Relaxed crystal structures

YMnGa (P4/nmm), relaxed in r2SCAN:
{"group": "P4/nmm", "origin": 2, "cell": {"a": 4.157, "c": 7.218}, "sites": [["Mn", "2a", 0.75, 0.25, 0], ["Ga", "2c", 0.25, 0.25, 0.2286], ["Y", "2c", 0.25, 0.25, 0.6692]]}

Mn3Ni4Ga (P4/mmm), relaxed in r2SCAN:
{"group": "P4/mmm", "cell": {"a": 2.943, "c": 11.392}, "sites": [["Ga", "1a", 0, 0, 0], ["Ni", "2h", 0.5, 0.5, 0.1188], ["Mn", "2g", 0, 0, 0.246], ["Ni", "2h", 0.5, 0.5, 0.3725], ["Mn", "1b", 0, 0, 0.5]]}

Mn2Ni5Ga (I4/mmm), relaxed in r2SCAN:
{"group": "I4/mmm", "cell": {"a": 3.657, "c": 13.715}, "sites": [["Ga", "2a", 0, 0, 0], ["Ni", "2b", 0, 0, 0.5], ["Ni", "8g", 0, 0.5, 0.1219], ["Mn", "4e", 0, 0, 0.249]]}

Mn4Ni3Ga (P4/mmm), relaxed in r2SCAN:
{"group": "P4/mmm", "cell": {"a": 4.148, "c": 6.015}, "sites": [["Ga", "1a", 0, 0, 0], ["Ni", "1c", 0.5, 0.5, 0], ["Mn", "4i", 0, 0.5, 0.2565], ["Ni", "1b", 0, 0, 0.5], ["Ni", "1d", 0.5, 0.5, 0.5]]}

Mn4Cu3Ga (P4/mmm), relaxed in r2SCAN:
{"group": "P4/mmm", "cell": {"a": 3.875, "c": 7.144}, "sites": [["Ga", "1a", 0, 0, 0], ["Cu", "1c", 0.5, 0.5, 0], ["Mn", "4i", 0, 0.5, 0.2544], ["Cu", "1b", 0, 0, 0.5], ["Cu", "1d", 0.5, 0.5, 0.5]]}

Mn4CuGa (P4/mmm), relaxed in r2SCAN:
{"group": "P4/mmm", "cell": {"a": 3.155, "c": 8.376}, "sites": [["Ga", "1a", 0, 0, 0], ["Mn", "2h", 0.5, 0.5, 0.1785], ["Mn", "2g", 0, 0, 0.343], ["Cu", "1d", 0.5, 0.5, 0.5]]}

Mn6Cu2Ga (I4/mmm), relaxed in r2SCAN:
{"group": "I4/mmm", "cell": {"a": 3.149, "c": 24.933}, "sites": [["Ga", "2a", 0, 0, 0], ["Mn", "4e", 0, 0, 0.4397], ["Mn", "4e", 0, 0, 0.1155], ["Cu", "4e", 0, 0, 0.3315], ["Mn", "4e", 0, 0, 0.2222]]}

Mn4Cu3Ga (P4/mmm), relaxed in r2SCAN:
{"group": "P4/mmm", "cell": {"a": 3.124, "c": 10.978}, "sites": [["Ga", "1a", 0, 0, 0], ["Cu", "2h", 0.5, 0.5, 0.1262], ["Mn", "2g", 0, 0, 0.253], ["Mn", "2h", 0.5, 0.5, 0.3778], ["Cu", "1b", 0, 0, 0.5]]}

Mn6Cu3Ga (P4mm), relaxed in r2SCAN:
{"group": "P4mm", "cell": {"a": 3.133, "c": 13.796}, "sites": [["Ga", "1a", 0, 0, 0], ["Mn", "1b", 0.5, 0.5, 0.1123], ["Mn", "1a", 0, 0, 0.2119], ["Cu", "1b", 0.5, 0.5, 0.3078], ["Mn", "1a", 0, 0, 0.4056], ["Mn", "1b", 0.5, 0.5, 0.5059], ["Cu", "1a", 0, 0, 0.6033], ["Mn", "1b", 0.5, 0.5, 0.7004], ["Mn", "1a", 0, 0, 0.7996], ["Cu", "1b", 0.5, 0.5, 0.9019]]}

Mn6Cu3Ga (C2), relaxed in r2SCAN:
{"group": "C2", "cell": {"a": 9.189, "b": 9.222, "c": 6.507, "beta": 90.62}, "sites": [["Mn", "2a", 0, 0, 0], ["Mn", "2b", 0, 0.0909, 0.5], ["Mn", "4c", 0.0412, 0.544, 0.2381], ["Mn", "4c", 0.0912, 0.8412, 0.3282], ["Mn", "4c", 0.0961, 0.2537, 0.1761], ["Mn", "4c", 0.1984, 0.6408, 0.5709], ["Mn", "4c", 0.2135, 0.4605, 0.9262], ["Cu", "4c", 0.1228, 0.7386, 0.9402], ["Cu", "4c", 0.1244, 0.362, 0.5578], ["Cu", "4c", 0.1883, 0.9228, 0.6884], ["Ga", "4c", 0.1848, 0.1737, 0.8084]]}

Mn6Cu3Ga (P4/nmm), relaxed in r2SCAN:
{"group": "P4/nmm", "origin": 2, "cell": {"a": 4.453, "c": 13.586}, "sites": [["Mn", "2a", 0.75, 0.25, 0], ["Ga", "2c", 0.25, 0.25, 0.1065], ["Mn", "2c", 0.25, 0.25, 0.8977], ["Cu", "4f", 0.75, 0.25, 0.2002], ["Mn", "2c", 0.25, 0.25, 0.3028], ["Mn", "2c", 0.25, 0.25, 0.6993], ["Mn", "4f", 0.75, 0.25, 0.4021], ["Cu", "2c", 0.25, 0.25, 0.5002]]}
